Relaxed surfaces of SiGeZr2TeSb (Pmm2)

Miller indices refer to the conventional cell with roughly a = 3.8 Å, b = 3.8 Å, c = 8.8 Å. A slab's termination, or an adsorbate's site, needn't be the most stable one. Unless it was free, the lattice is the bulk crystal's, which may come from another functional.

A (001) slab (2 Ge, 2 Sb, 2 Si, 2 Te and 4 Zr atoms), relaxed in r2SCAN with the first 4 atoms held:
12
Lattice="3.8199 0 0 0 3.8236 0 0 0 30.2408" pbc="T T F"
Zr 1.91 0 12.886
Te 0 1.912 14.082
Sb 1.91 0 16.159
Zr 0 1.912 17.267
Sb 1.91 0 7.515
Zr 0 1.912 8.608
Si 0 0 10.763
Ge 1.91 1.912 10.767
Si 0 0 19.406
Ge 1.91 1.912 19.409
Zr 1.91 0 21.544
Te 0 1.912 22.84

A (110) slab (10 Ge, 10 Sb, 10 Si, 10 Te and 20 Zr atoms), relaxed in r2SCAN:
60
Lattice="5.4048 0 0 0 17.3182 0 0 0 28.5119" pbc="T T F"
Ge 2.446 8.42 7.895
Si 2.374 17.078 8.024
Sb 1.344 5.871 8.332
Sb 1.344 14.595 8.284
Te 4.124 3.147 8.594
Te 4.116 11.793 8.575
Zr 1.408 2.071 9.006
Zr 4.044 6.477 8.979
Zr 1.4 10.704 8.991
Zr 4.037 15.188 8.97
Ge 0.01 0.012 10.319
Ge 0.014 8.645 10.305
Si 2.749 8.653 10.339
Si 2.783 0.02 10.361
Te 1.364 3.374 11.531
Zr 1.371 6.501 11.538
Zr 4.059 10.835 11.534
Te 1.358 12.031 11.504
Sb 4.06 14.024 11.527
Zr 1.372 15.174 11.525
Zr 4.063 2.189 11.558
Sb 4.062 5.361 11.555
Si 0.003 0.021 12.901
Si 5.403 8.674 12.89
Ge 2.698 0.019 12.967
Ge 2.708 8.674 12.956
Zr 1.344 10.83 14.245
Te 4.045 12.016 14.241
Sb 1.344 14.075 14.244
Zr 4.048 15.184 14.248
Zr 1.345 2.171 14.267
Te 4.049 3.357 14.271
Sb 1.345 5.416 14.268
Zr 4.046 6.525 14.264
Ge 5.396 8.678 15.545
Si 2.691 0.015 15.622
Ge 5.386 0.015 15.556
Si 2.686 8.68 15.61
Zr 4.035 2.176 16.978
Te 1.332 3.371 17.008
Sb 4.034 5.365 16.985
Zr 1.318 6.515 16.987
Zr 4.03 10.848 16.954
Te 1.325 12.033 16.981
Sb 4.032 14.02 16.956
Zr 1.318 15.16 16.974
Ge 2.679 8.671 18.193
Si 5.311 8.679 18.151
Ge 2.676 17.304 18.207
Si 5.344 17.312 18.172
Zr 1.289 2.045 19.521
Zr 4.057 6.529 19.542
Zr 1.281 10.73 19.506
Zr 4.05 15.136 19.533
Te 3.977 3.134 19.936
Te 3.97 11.806 19.918
Sb 1.345 5.936 20.228
Sb 1.345 14.53 20.18
Si 0.315 8.418 20.488
Ge 0.243 17.079 20.617

A (111) slab (10 Ge, 10 Sb, 10 Si, 10 Te and 20 Zr atoms), relaxed in r2SCAN with the first 24 atoms held:
60
Lattice="5.4048 0 0 0.0053 18.142 0 0 0 27.8989" pbc="T T F"
Zr 4.05 0.818 12.004
Zr 1.35 9.889 12.004
Te 1.347 1.959 12.361
Te 4.052 11.03 12.361
Si 2.7 7.451 12.659
Ge 5.402 7.453 12.66
Ge 2.702 16.524 12.66
Si 5.405 16.522 12.659
Sb 4.05 3.942 12.98
Sb 1.35 13.013 12.98
Zr 1.347 5 13.31
Zr 4.052 14.071 13.31
Zr 1.345 0.013 14.584
Zr 4.05 9.083 14.584
Te 4.047 1.154 14.94
Te 1.347 10.225 14.94
Ge 2.697 6.648 15.24
Si 5.399 6.646 15.239
Si 2.7 15.717 15.239
Ge 5.402 15.719 15.24
Sb 1.345 3.137 15.559
Sb 4.05 12.208 15.559
Zr 4.047 4.195 15.889
Zr 1.347 13.266 15.889
Sb 4.118 6.092 7.5
Sb 1.349 14.877 7.475
Ge 5.011 8.718 7.788
Si 1.442 17.328 8.209
Zr 1.388 6.681 8.286
Zr 4.037 15.759 8.368
Te 4.07 2.652 9.432
Te 1.354 11.699 9.455
Zr 1.372 1.542 9.572
Zr 4.039 10.595 9.562
Sb 1.372 4.634 10.248
Si 0.044 8.216 10.191
Ge 2.73 8.2 10.223
Sb 4.051 13.701 10.224
Si 2.769 17.288 10.249
Ge 5.346 17.284 10.253
Zr 4.09 5.747 10.663
Zr 1.356 14.847 10.668
Zr 1.318 8.307 17.188
Zr 4.089 17.361 17.189
Te 1.39 0.397 17.596
Te 4.009 9.465 17.6
Ge 0.029 5.897 17.66
Si 2.665 5.875 17.68
Ge 2.729 14.948 17.669
Si 5.394 14.939 17.694
Zr 1.352 3.478 18.367
Zr 4.054 12.516 18.353
Sb 4.046 2.674 18.774
Sb 1.351 11.78 18.788
Zr 3.935 7.355 19.573
Zr 1.401 16.44 19.564
Si 5.07 4.924 19.882
Ge 0.139 14.057 20.011
Te 1.258 8.199 20.281
Te 4.108 17.269 20.28

A (011) slab (4 Ge, 4 Sb, 4 Si, 4 Te and 8 Zr atoms), relaxed in r2SCAN with the first 10 atoms held:
24
Lattice="3.8236 0 0 0 9.4642 0 0 0 28.0706" pbc="T T F"
Ge 1.912 2.32 11.4
Zr 0 0.372 12.26
Zr 1.912 5.057 12.28
Si 0 3.092 13.147
Sb 0 6.841 13.581
Te 1.912 0.048 14.49
Ge 1.912 3.862 14.895
Zr 0 1.913 15.755
Zr 1.912 6.598 15.775
Si 0 4.634 16.642
Te 1.912 6.327 7.388
Ge 1.912 0.858 7.992
Zr 0 8.18 8.761
Zr 1.912 3.493 8.862
Si 0 1.486 9.576
Sb 0 5.31 10.03
Te 1.912 7.958 10.978
Sb 0 8.393 17.124
Te 1.912 1.587 18.069
Ge 1.912 5.454 18.438
Zr 0 3.49 19.18
Zr 1.912 8.206 19.308
Si 0 6.12 19.985
Sb 0 0.795 20.664

A (110) slab (10 Ge, 10 Sb, 10 Si, 10 Te and 20 Zr atoms), relaxed in r2SCAN with the first 16 atoms held:
60
Lattice="8.6591 0 0 0 10.8095 0 0 0 28.5119" pbc="T T F"
Si 8.649 0.005 12.905
Ge 8.651 2.708 12.905
Si 8.649 5.41 12.905
Ge 8.651 8.112 12.905
Te 3.317 1.358 14.256
Zr 6.503 1.358 14.256
Zr 2.122 4.06 14.256
Sb 5.395 4.06 14.256
Te 3.317 6.763 14.256
Zr 6.503 6.763 14.256
Zr 2.122 9.465 14.256
Sb 5.395 9.465 14.256
Ge 8.651 0.008 15.607
Si 8.649 2.71 15.607
Ge 8.651 5.413 15.607
Si 8.649 8.115 15.607
Ge 8.503 8.112 7.838
Si 8.47 10.744 7.932
Sb 5.966 9.48 8.272
Te 3.143 1.325 8.579
Sb 5.431 4.065 8.585
Te 3.146 6.774 8.583
Zr 6.451 1.412 8.967
Zr 2.2 4.04 9.049
Zr 6.414 6.731 8.977
Zr 1.978 9.453 8.955
Si 8.647 2.744 10.237
Ge 8.641 5.382 10.249
Si 8.627 8.101 10.316
Ge 8.643 0.014 10.369
Sb 5.346 1.35 11.549
Zr 2.153 1.369 11.538
Zr 6.481 4.059 11.55
Zr 2.145 6.756 11.536
Te 3.338 9.465 11.497
Zr 6.463 9.457 11.537
Te 3.361 4.062 11.572
Sb 5.345 6.761 11.562
Sb 5.326 1.362 16.945
Zr 2.153 1.351 16.974
Te 3.345 4.065 17.005
Zr 6.476 4.059 16.974
Zr 2.158 6.763 16.961
Sb 5.345 6.763 16.993
Te 3.362 9.46 16.996
Zr 6.486 9.474 16.978
Ge 8.628 2.697 18.141
Si 8.642 5.362 18.221
Ge 8.653 8.157 18.244
Si 8.626 10.797 18.2
Zr 6.392 1.356 19.532
Zr 2.009 4.073 19.525
Zr 6.593 6.744 19.486
Zr 2.045 9.513 19.513
Te 3.14 1.385 19.898
Te 3.166 6.774 19.925
Sb 5.974 4.07 20.332
Sb 5.943 9.433 20.252
Si 8.428 2.928 20.581
Ge 8.479 10.701 20.693

A (110) slab (5 Ge, 5 Sb, 5 Si, 5 Te and 10 Zr atoms), relaxed in r2SCAN with the first 12 atoms held:
30
Lattice="5.4048 0 0 0 8.6591 0 0 0 27.1607" pbc="T T F"
Si 5.399 8.649 11.554
Ge 2.697 8.651 11.554
Zr 1.345 2.122 12.905
Te 4.047 3.317 12.905
Sb 1.345 5.395 12.905
Zr 4.047 6.503 12.905
Si 2.694 8.649 14.256
Ge 5.397 8.651 14.256
Zr 4.044 2.122 15.607
Te 1.342 3.317 15.607
Sb 4.044 5.395 15.607
Zr 1.342 6.503 15.607
Te 4.063 3.142 7.248
Sb 1.338 5.529 7.214
Zr 1.366 2.15 7.725
Zr 4.036 6.424 7.695
Si 2.698 8.651 8.868
Ge 5.398 8.651 8.851
Zr 4.052 2.149 10.217
Te 1.35 3.362 10.214
Sb 4.047 5.326 10.222
Zr 1.345 6.48 10.192
Ge 2.703 8.651 16.786
Si 5.394 8.632 16.878
Zr 1.328 2.018 18.217
Zr 4.029 6.496 18.216
Te 4.029 3.24 18.489
Sb 1.332 5.984 18.962
Si 2.554 8.501 19.215
Ge 5.378 8.624 19.418

A (101) slab (4 Ge, 4 Sb, 4 Si, 4 Te and 8 Zr atoms), relaxed in r2SCAN with the first 10 atoms held:
24
Lattice="3.8199 0 0 0 9.4657 0 0 0 28.0814" pbc="T T F"
Si 0 6.368 11.403
Zr 0 3.632 12.284
Zr 1.91 8.317 12.264
Ge 1.91 5.597 13.152
Sb 1.91 1.846 13.586
Te 0 8.639 14.496
Si 0 4.823 14.9
Zr 0 2.087 15.782
Zr 1.91 6.773 15.761
Ge 1.91 4.053 16.65
Te 0 2.366 7.382
Si 0 7.837 8.036
Zr 1.91 0.511 8.745
Zr 0 5.2 8.863
Ge 1.91 7.2 9.605
Sb 1.91 3.384 10.029
Te 0 0.733 10.975
Sb 1.91 0.299 17.128
Te 0 7.1 18.071
Si 0 3.218 18.475
Zr 1.91 5.194 19.191
Zr 0 0.475 19.302
Ge 1.91 2.569 20.039
Sb 1.91 7.891 20.67

A (111) slab (5 Ge, 5 Sb, 5 Si, 5 Te and 10 Zr atoms), relaxed in r2SCAN with the first 8 atoms held:
30
Lattice="5.4048 0 0 -2.6997 9.071 0 0 0 26.6238" pbc="T T F"
Zr 1.347 5 11.385
Zr 1.345 0.013 12.659
Te 4.047 1.154 13.016
Si -0.005 6.646 13.314
Ge 2.697 6.648 13.315
Sb 1.345 3.137 13.634
Zr 4.047 4.195 13.964
Zr 1.345 8.278 15.239
Te 4.08 2.435 7.479
Zr 1.395 1.252 7.696
Sb 1.342 5.398 8.047
Si 0.053 8.076 8.347
Ge 2.642 8.078 8.312
Zr -1.355 5.705 8.912
Zr 4.052 0.769 10.131
Te 1.352 1.98 10.366
Ge -0.027 7.418 10.804
Si 2.721 7.414 10.782
Sb 4.051 3.856 11.015
Te 1.342 0.356 15.67
Ge -0.046 5.853 15.84
Si 2.731 5.843 15.855
Sb 4.041 2.297 16.2
Zr 1.337 3.402 16.507
Zr -1.359 7.461 17.786
Si 0.001 5.082 18.287
Ge 2.629 5.135 18.346
Te 1.341 8.657 18.431
Zr 4.046 2.712 18.926
Sb 1.337 2.636 19.616

A (112) slab (5 Ge, 5 Sb, 5 Si, 5 Te and 10 Zr atoms), relaxed in r2SCAN with the first 8 atoms held:
30
Lattice="5.4048 0 0 0.0053 10.2074 0 0 0 25.3624" pbc="T T F"
Te 4.052 9.444 10.985
Sb 1.345 0.999 12.085
Zr 4.05 6.999 12.644
Zr 4.047 1.939 12.672
Ge 2.697 4.477 12.663
Si 5.399 4.475 12.662
Te 1.347 8.013 13.277
Sb 4.05 9.776 14.377
Sb 1.342 4.61 7.313
Te 1.363 0.555 8.244
Zr 4.048 4.81 8.226
Ge 2.658 7.227 8.215
Zr 4.078 9.655 8.224
Si 0.027 7.21 8.275
Sb 4.056 2.315 9.587
Zr 1.353 3.361 10.294
Si 2.712 5.891 10.422
Ge 5.393 5.885 10.448
Zr 1.352 8.432 10.395
Si 2.707 3.06 14.921
Ge 5.392 3.074 14.901
Zr 1.342 0.523 14.964
Zr 1.349 5.573 14.953
Te 4.052 6.673 15.669
Si 5.343 1.728 17.087
Zr 4.042 4.154 17.132
Zr 4.055 9.45 17.122
Ge 2.692 1.746 17.159
Sb 1.349 8.738 17.603
Te 1.341 5.327 17.92

A (211) slab (7 Ge, 7 Sb, 7 Si, 7 Te and 14 Zr atoms), relaxed in r2SCAN with the first 16 atoms held:
42
Lattice="8.5431 0 0 -3.4159 8.8263 0 0 0 26.949" pbc="T T F"
Te 2.567 6.234 11.499
Ge 4.275 0.836 11.694
Zr 2.567 3.109 12.116
Zr 5.131 7.573 12.106
Si 6.839 1.003 12.532
Sb 5.131 4.362 12.74
Te -0.849 6.565 13.176
Ge 0.859 1.167 13.371
Zr -0.849 3.44 13.793
Zr 1.715 7.904 13.783
Si 3.423 1.334 14.209
Sb 1.715 4.693 14.417
Te 4.278 6.896 14.854
Ge 5.986 1.498 15.048
Zr 4.278 3.772 15.47
Zr -1.701 8.235 15.461
Te 1.104 5.618 7.945
Si 6.869 1.087 8.191
Ge 2.425 0.34 8.462
Zr 0.762 2.521 8.862
Sb 3.529 3.024 8.908
Zr 3.25 7.201 8.919
Si 4.834 0.501 9.291
Te 5.848 6.023 9.486
Ge 7.824 0.586 10.307
Zr 5.964 2.844 10.437
Zr -0.026 7.222 10.36
Si 1.707 0.721 10.862
Sb -0.019 4.154 11.021
Si 0.074 1.676 15.867
Sb -1.701 5.117 16.06
Te 0.91 7.165 16.504
Ge 2.544 1.842 16.681
Zr 3.506 8.513 17.07
Zr 0.837 4.169 17.158
Si 5.287 1.967 17.574
Ge 7.675 2.118 18.196
Sb 3.374 5.318 18.177
Zr 3.567 0.069 18.534
Te -2.465 7.811 18.459
Zr 6.098 4.438 18.638
Sb -0.147 6.027 19.558

A (133) slab (10 Ge, 10 Sb, 10 Si, 10 Te and 20 Zr atoms), relaxed in r2SCAN with the first 22 atoms held:
60
Lattice="9.4642 0 0 1.5417 11.9914 0 0 0 26.946" pbc="T T F"
Zr 10.634 10.214 11.496
Sb 4.165 6.171 11.645
Te 1.493 4.078 11.958
Zr 4.408 0.045 12.073
Ge 7.144 3.959 12.345
Si 7.913 9.955 12.345
Zr 9.093 1.88 12.61
Sb 4.165 9.829 12.76
Te 1.493 7.735 13.072
Zr 4.408 3.703 13.187
Si 6.372 1.622 13.459
Ge 7.144 7.617 13.46
Zr 9.093 5.538 13.725
Sb 2.623 1.495 13.874
Te 1.493 11.393 14.186
Zr 4.408 7.361 14.302
Si 6.372 5.279 14.573
Ge 7.144 11.275 14.574
Zr 9.093 9.195 14.839
Sb 2.623 5.153 14.988
Te 9.416 3.059 15.301
Zr 4.408 11.018 15.416
Te 3.055 1.131 7.384
Ge 8.424 1.226 7.962
Zr 2.546 11.447 8.326
Te 3.028 5.068 8.443
Sb 6.688 10.244 8.845
Zr 5.829 1.035 8.864
Ge 8.563 4.94 9.067
Zr 1.222 2.894 9.285
Si 9.357 11.161 9.25
Te 2.988 8.821 9.384
Zr 5.909 4.691 9.914
Si 7.908 2.685 10.068
Zr 1.236 6.516 10.34
Ge 8.65 8.631 10.267
Sb 4.072 2.522 10.485
Te 1.538 0.414 10.863
Zr 5.947 8.4 11.005
Si 7.911 6.23 11.163
Ge 7.108 0.341 11.331
Si 6.371 8.941 15.632
Ge 5.61 2.949 15.712
Zr 7.523 0.833 15.878
Sb 2.56 8.807 16.046
Te 9.448 6.73 16.39
Zr 2.92 2.66 16.543
Si 4.868 0.59 16.667
Ge 5.604 6.576 16.803
Zr 7.562 4.577 16.994
Zr 2.829 6.34 17.601
Si 4.92 4.301 17.749
Te 9.429 10.556 17.733
Ge 5.655 10.221 17.865
Sb 1.992 0.358 18.089
Zr 7.613 8.239 18.082
Zr 2.841 9.643 18.651
Sb 0.632 4.639 18.799
Si 4.977 7.958 18.803
Sb 10.199 7.547 19.583

A (113) slab (6 Ge, 6 Sb, 6 Si, 6 Te and 12 Zr atoms), relaxed in r2SCAN with the first 15 atoms held:
36
Lattice="5.4048 0 0 -2.6944 11.8619 0 0 0 27.3892" pbc="T T F"
Sb -1.35 11.183 11.445
Te -1.353 7.819 11.998
Zr 4.047 0.129 12.203
Si -0.005 2.62 12.683
Ge 2.697 2.621 12.685
Zr 4.05 5.099 13.154
Sb 1.35 9.336 13.418
Te 1.347 5.972 13.971
Zr -1.353 10.144 14.175
Ge -0.008 0.774 14.657
Si 2.694 0.773 14.656
Zr 1.345 3.252 15.126
Sb -1.355 7.489 15.391
Te 4.047 4.125 15.944
Zr 1.347 8.297 16.148
Sb 1.337 3.834 7.475
Zr 4.045 3.784 8.413
Si 0.03 6.161 8.914
Ge 2.654 6.192 8.853
Zr -1.327 8.56 9.347
Sb 4.052 1.146 9.369
Te 1.366 9.569 9.58
Zr 1.351 2.045 10.197
Ge -0.018 4.463 10.795
Si 2.714 4.473 10.766
Zr 1.353 6.942 11.237
Ge 0 10.816 16.564
Si 2.702 10.798 16.581
Zr 4.047 1.377 17.139
Te 1.343 2.4 17.982
Zr -1.349 6.635 18.014
Si -0.034 9.068 18.438
Sb 1.347 6.157 18.539
Ge 2.675 9.084 18.523
Zr -1.355 11.473 18.972
Te 4.038 0.411 19.918
